Relaxed structures: Pmmn Cu3Sn(001) on Pm-3m SrMg(100)

4 cells of Cu3Sn(001) on 5 of SrMg(100), with [100] along [010]; the film is strained by −2.4% and −4.3% in the plane and +4.3% along its normal. The learned potential PET-MAD placed the film on the substrate, for up to three pairs of terminations. DFT then relaxed up to 6 Å on each side of the interface, with the rest of the substrate held and the rest of the film rigid, and the same atoms of each slab alone.

The interface (72 Cu, 15 Mg, 24 Sn and 15 Sr atoms), relaxed in r2SCAN+rVV10:
126
Lattice="4.1791 0 0 0 20.8954 0 0 0 38.4" pbc="T T F"
Sr 4.177 0.006 6.643
Sr 4.177 4.185 6.643
Sr 4.177 8.364 6.643
Sr 4.177 12.543 6.643
Sr 4.177 16.722 6.643
Mg 2.089 2.093 8.712
Mg 2.089 6.272 8.712
Mg 2.089 10.451 8.712
Mg 2.089 14.63 8.712
Mg 2.089 18.809 8.712
Sr 4.176 0 10.772
Sr 4.176 4.179 10.772
Sr 4.176 8.358 10.772
Sr 4.176 12.537 10.772
Sr 4.176 16.716 10.772
Mg 2.087 1.95 12.817
Mg 2.087 6.41 12.812
Mg 2.087 14.627 12.946
Mg 2.087 10.31 12.992
Mg 2.087 18.937 12.989
Sr 4.176 4.181 14.5
Sr 4.176 12.485 14.911
Sr 4.176 16.767 14.912
Sr 4.176 0.144 15.034
Sr 4.176 8.207 15.039
Mg 2.087 2.676 16.719
Mg 2.087 5.659 16.742
Mg 2.087 10.23 17.01
Mg 2.087 19.027 17.007
Mg 2.087 14.626 17.06
Sn 4.177 1.486 18.297
Sn 4.177 6.89 18.299
Sn 4.177 12.092 18.309
Sn 4.177 17.173 18.309
Cu 4.178 4.191 18.534
Cu 4.177 9.504 18.697
Cu 4.177 19.761 18.692
Cu 4.177 14.633 18.795
Cu 2.087 0.144 19.217
Cu 2.087 8.226 19.233
Cu 2.088 2.932 19.335
Cu 2.088 5.458 19.355
Cu 2.087 10.763 19.535
Cu 2.087 13.355 19.474
Cu 2.087 15.912 19.471
Cu 2.087 18.504 19.534
Cu 4.177 0.28 20.8
Cu 4.177 2.861 20.769
Cu 4.177 5.513 20.778
Cu 4.177 8.09 20.808
Cu 4.177 10.757 20.916
Cu 4.177 13.283 20.923
Cu 4.177 15.985 20.922
Cu 4.177 18.511 20.914
Cu 2.088 1.56 21.42
Cu 2.088 6.813 21.447
Cu 2.088 12.029 21.68
Cu 2.088 17.241 21.678
Sn 2.088 4.183 21.882
Sn 2.088 9.384 21.914
Sn 2.088 14.635 21.95
Sn 2.088 19.887 21.912
Sn 4.177 1.582 23.272
Sn 4.177 6.79 23.281
Sn 4.177 12.015 23.377
Sn 4.177 17.252 23.376
Cu 4.177 4.185 23.701
Cu 4.177 9.395 23.717
Cu 4.177 14.634 23.729
Cu 4.177 19.873 23.716
Cu 2.088 0.251 24.375
Cu 2.087 2.897 24.372
Cu 2.088 5.475 24.375
Cu 2.087 8.121 24.372
Cu 2.088 10.699 24.375
Cu 2.087 13.345 24.372
Cu 2.088 15.922 24.375
Cu 2.087 18.568 24.372
Cu 4.178 0.285 25.879
Cu 4.177 2.863 25.879
Cu 4.178 5.509 25.879
Cu 4.177 8.087 25.879
Cu 4.178 10.733 25.879
Cu 4.177 13.311 25.879
Cu 4.178 15.957 25.879
Cu 4.177 18.535 25.879
Cu 2.087 1.574 26.575
Cu 2.087 6.798 26.575
Cu 2.087 12.022 26.575
Cu 2.087 17.246 26.575
Sn 2.088 4.186 26.869
Sn 2.088 9.41 26.869
Sn 2.088 14.634 26.869
Sn 2.088 19.858 26.869
Sn 4.176 1.572 28.306
Sn 4.176 6.795 28.306
Sn 4.176 12.019 28.306
Sn 4.176 17.243 28.306
Cu 4.176 4.183 28.652
Cu 4.176 9.407 28.652
Cu 4.176 14.63 28.652
Cu 4.176 19.854 28.652
Cu 2.087 0.233 29.307
Cu 2.087 2.906 29.303
Cu 2.087 5.457 29.307
Cu 2.087 8.13 29.303
Cu 2.087 10.681 29.307
Cu 2.087 13.354 29.303
Cu 2.087 15.905 29.307
Cu 2.087 18.578 29.303
Cu 0 0.292 30.805
Cu 4.178 2.848 30.802
Cu 0 5.516 30.805
Cu 4.178 8.072 30.802
Cu 0 10.739 30.805
Cu 4.178 13.295 30.802
Cu 0 15.963 30.805
Cu 4.178 18.519 30.802
Cu 2.089 1.569 31.433
Cu 2.089 6.793 31.433
Cu 2.089 12.017 31.433
Cu 2.089 17.241 31.433
Sn 2.087 4.181 31.844
Sn 2.087 9.405 31.844
Sn 2.087 14.629 31.844
Sn 2.087 19.853 31.844

The strained slab of Pmmn Cu3Sn(001) alone (72 Cu and 24 Sn atoms), relaxed in r2SCAN+rVV10:
96
Lattice="4.1791 0 0 0 20.8954 0 0 0 26.88" pbc="T T F"
Sn 0.001 1.575 6.591
Sn 0.001 6.798 6.591
Sn 0.001 12.022 6.591
Sn 0.001 17.246 6.591
Cu 0.001 4.187 7.053
Cu 0.001 9.411 7.053
Cu 0.001 14.634 7.053
Cu 0.001 19.858 7.053
Cu 2.091 0.246 7.681
Cu 2.091 2.904 7.681
Cu 2.091 5.47 7.681
Cu 2.091 8.128 7.681
Cu 2.091 10.693 7.681
Cu 2.091 13.351 7.681
Cu 2.091 15.917 7.681
Cu 2.091 18.575 7.681
Cu 0.001 0.301 9.162
Cu 0.001 2.849 9.162
Cu 0.001 5.524 9.162
Cu 0.001 8.073 9.162
Cu 0.001 10.748 9.162
Cu 0.001 13.297 9.162
Cu 0.001 15.972 9.162
Cu 0.001 18.521 9.162
Cu 2.091 1.575 9.822
Cu 2.091 6.799 9.822
Cu 2.091 12.023 9.822
Cu 2.091 17.247 9.822
Sn 2.091 4.187 10.221
Sn 2.091 9.411 10.221
Sn 2.091 14.635 10.221
Sn 2.091 19.858 10.221
Sn 0.002 1.575 11.642
Sn 0.002 6.799 11.642
Sn 0.002 12.022 11.642
Sn 0.002 17.246 11.642
Cu 0.002 4.187 12.019
Cu 0.002 9.411 12.019
Cu 0.002 14.635 12.019
Cu 0.002 19.858 12.019
Cu 2.091 0.252 12.682
Cu 2.091 2.898 12.679
Cu 2.091 5.476 12.682
Cu 2.091 8.121 12.679
Cu 2.091 10.7 12.682
Cu 2.091 13.345 12.679
Cu 2.091 15.923 12.682
Cu 2.091 18.569 12.679
Cu 0.002 0.286 14.187
Cu 0.002 2.864 14.187
Cu 0.002 5.51 14.187
Cu 0.002 8.088 14.187
Cu 0.002 10.734 14.187
Cu 0.002 13.312 14.187
Cu 0.002 15.957 14.187
Cu 0.002 18.536 14.187
Cu 2.091 1.575 14.883
Cu 2.091 6.799 14.883
Cu 2.091 12.023 14.883
Cu 2.091 17.247 14.883
Sn 2.091 4.187 15.176
Sn 2.091 9.411 15.176
Sn 2.091 14.635 15.176
Sn 2.091 19.859 15.176
Sn 0 1.573 16.614
Sn 0 6.796 16.614
Sn 0 12.02 16.614
Sn 0 17.244 16.614
Cu 0 4.184 16.959
Cu 0 9.408 16.959
Cu 0 14.631 16.959
Cu 0 19.855 16.959
Cu 2.091 0.234 17.615
Cu 2.091 2.907 17.611
Cu 2.091 5.458 17.615
Cu 2.091 8.131 17.611
Cu 2.091 10.682 17.615
Cu 2.091 13.355 17.611
Cu 2.091 15.906 17.615
Cu 2.091 18.579 17.611
Cu 0.003 0.293 19.113
Cu 0.002 2.849 19.109
Cu 0.003 5.516 19.113
Cu 0.002 8.072 19.109
Cu 0.003 10.74 19.113
Cu 0.002 13.296 19.109
Cu 0.003 15.964 19.113
Cu 0.002 18.52 19.109
Cu 2.092 1.57 19.741
Cu 2.092 6.794 19.741
Cu 2.092 12.018 19.741
Cu 2.092 17.242 19.741
Sn 2.09 4.182 20.151
Sn 2.09 9.406 20.151
Sn 2.09 14.63 20.151
Sn 2.09 19.854 20.151

The interface (72 Cu, 15 Mg, 24 Sn and 15 Sr atoms), relaxed in r2SCAN+rVV10:
126
Lattice="4.1791 0 0 0 20.8954 0 0 0 40.32" pbc="T T F"
Mg 2.089 2.089 7.263
Mg 2.089 6.268 7.263
Mg 2.089 10.447 7.263
Mg 2.089 14.626 7.263
Mg 2.089 18.805 7.263
Sr 0 0 9.307
Sr 0 4.179 9.307
Sr 0 8.358 9.307
Sr 0 12.537 9.307
Sr 0 16.716 9.307
Mg 2.093 2.092 11.397
Mg 2.093 6.272 11.397
Mg 2.093 10.451 11.397
Mg 2.093 14.63 11.397
Mg 2.093 18.809 11.397
Sr 0.004 0.028 13.279
Sr 0.004 16.695 13.277
Sr 0.005 4.211 13.521
Sr 0.005 12.511 13.519
Sr 0.005 8.361 13.709
Mg 2.095 18.809 15.066
Mg 2.095 1.987 15.304
Mg 2.095 14.735 15.3
Mg 2.095 6.03 15.86
Mg 2.095 10.694 15.857
Sr 0.006 17 17.328
Sr 0.006 20.615 17.331
Sr 0.005 3.644 17.759
Sr 0.006 8.364 17.814
Sr 0.005 13.079 17.755
Sn 2.095 5.856 19.454
Sn 2.095 10.875 19.454
Sn 2.095 0.703 19.629
Sn 2.095 16.034 19.632
Cu 2.096 18.816 19.768
Cu 2.095 3.293 20.171
Cu 2.095 8.366 20.211
Cu 2.095 13.44 20.167
Cu 0.006 17.563 20.521
Cu 0.006 20.071 20.524
Cu 0.006 1.944 20.644
Cu 0.006 14.787 20.64
Cu 0.006 7.052 20.748
Cu 0.006 9.681 20.746
Cu 0.006 4.545 20.766
Cu 0.006 12.189 20.764
Cu 2.096 17.507 22.019
Cu 2.096 20.125 22.02
Cu 2.096 1.793 22.166
Cu 2.096 6.986 22.232
Cu 2.096 9.751 22.229
Cu 2.096 14.941 22.165
Cu 2.096 4.516 22.275
Cu 2.096 12.222 22.275
Cu 0.006 0.493 22.727
Cu 0.006 16.242 22.72
Cu 0.006 5.751 22.996
Cu 0.006 10.986 22.994
Sn 0.006 3.106 23.194
Sn 0.006 8.369 23.185
Sn 0.006 13.631 23.194
Sn 0.006 18.815 23.161
Sn 2.096 0.514 24.588
Sn 2.096 16.221 24.586
Sn 2.096 5.755 24.703
Sn 2.096 10.979 24.702
Cu 2.096 3.124 25.007
Cu 2.096 8.368 25.019
Cu 2.096 13.612 25.006
Cu 2.096 18.815 25.023
Cu 0.006 1.855 25.671
Cu 0.007 4.433 25.673
Cu 0.006 7.079 25.671
Cu 0.007 9.656 25.673
Cu 0.006 12.302 25.671
Cu 0.007 14.88 25.673
Cu 0.006 17.526 25.671
Cu 0.007 20.104 25.673
Cu 2.096 1.821 27.178
Cu 2.096 4.467 27.178
Cu 2.096 7.045 27.178
Cu 2.096 9.691 27.178
Cu 2.096 12.269 27.178
Cu 2.096 14.914 27.178
Cu 2.096 17.493 27.178
Cu 2.096 20.138 27.178
Cu 0.006 0.532 27.874
Cu 0.006 5.756 27.874
Cu 0.006 10.98 27.874
Cu 0.006 16.204 27.874
Sn 0.007 3.144 28.167
Sn 0.007 8.368 28.167
Sn 0.007 13.592 28.167
Sn 0.007 18.816 28.167
Sn 2.095 0.529 29.605
Sn 2.095 5.753 29.605
Sn 2.095 10.977 29.605
Sn 2.095 16.201 29.605
Cu 2.095 3.141 29.951
Cu 2.095 8.364 29.951
Cu 2.095 13.588 29.951
Cu 2.095 18.812 29.951
Cu 0.006 1.864 30.602
Cu 0.006 4.415 30.606
Cu 0.006 7.088 30.602
Cu 0.006 9.639 30.606
Cu 0.006 12.312 30.602
Cu 0.006 14.863 30.606
Cu 0.006 17.535 30.602
Cu 0.006 20.086 30.606
Cu 2.097 1.806 32.101
Cu 2.098 4.473 32.104
Cu 2.097 7.029 32.101
Cu 2.098 9.697 32.104
Cu 2.097 12.253 32.101
Cu 2.098 14.921 32.104
Cu 2.097 17.477 32.101
Cu 2.098 20.145 32.104
Cu 0.008 0.527 32.732
Cu 0.008 5.751 32.732
Cu 0.008 10.975 32.732
Cu 0.008 16.199 32.732
Sn 0.006 3.139 33.143
Sn 0.006 8.363 33.143
Sn 0.006 13.587 33.143
Sn 0.006 18.811 33.143
